Relaxed crystal structures

Ca3LaAu4 (Im-3m), relaxed in r2SCAN:
{"group": "Im-3m", "cell": {"a": 7.291}, "sites": [["Ca", "6b", 0, 0.5, 0.5], ["La", "2a", 0, 0, 0], ["Au", "8c", 0.25, 0.25, 0.25]]}

Sr3LaAu4 (Im-3m), relaxed in r2SCAN:
{"group": "Im-3m", "cell": {"a": 7.568}, "sites": [["Sr", "6b", 0, 0.5, 0.5], ["La", "2a", 0, 0, 0], ["Au", "8c", 0.25, 0.25, 0.25]]}

Ca3ScAu4 (Im-3m), relaxed in r2SCAN:
{"group": "Im-3m", "cell": {"a": 7.064}, "sites": [["Ca", "6b", 0, 0.5, 0.5], ["Sc", "2a", 0, 0, 0], ["Au", "8c", 0.25, 0.25, 0.25]]}

Sr3ScAu4 (Im-3m), relaxed in r2SCAN:
{"group": "Im-3m", "cell": {"a": 7.362}, "sites": [["Sr", "6b", 0, 0.5, 0.5], ["Sc", "2a", 0, 0, 0], ["Au", "8c", 0.25, 0.25, 0.25]]}

Ba3LaAu4 (Im-3m), relaxed in r2SCAN:
{"group": "Im-3m", "cell": {"a": 7.829}, "sites": [["Ba", "6b", 0, 0.5, 0.5], ["La", "2a", 0, 0, 0], ["Au", "8c", 0.25, 0.25, 0.25]]}
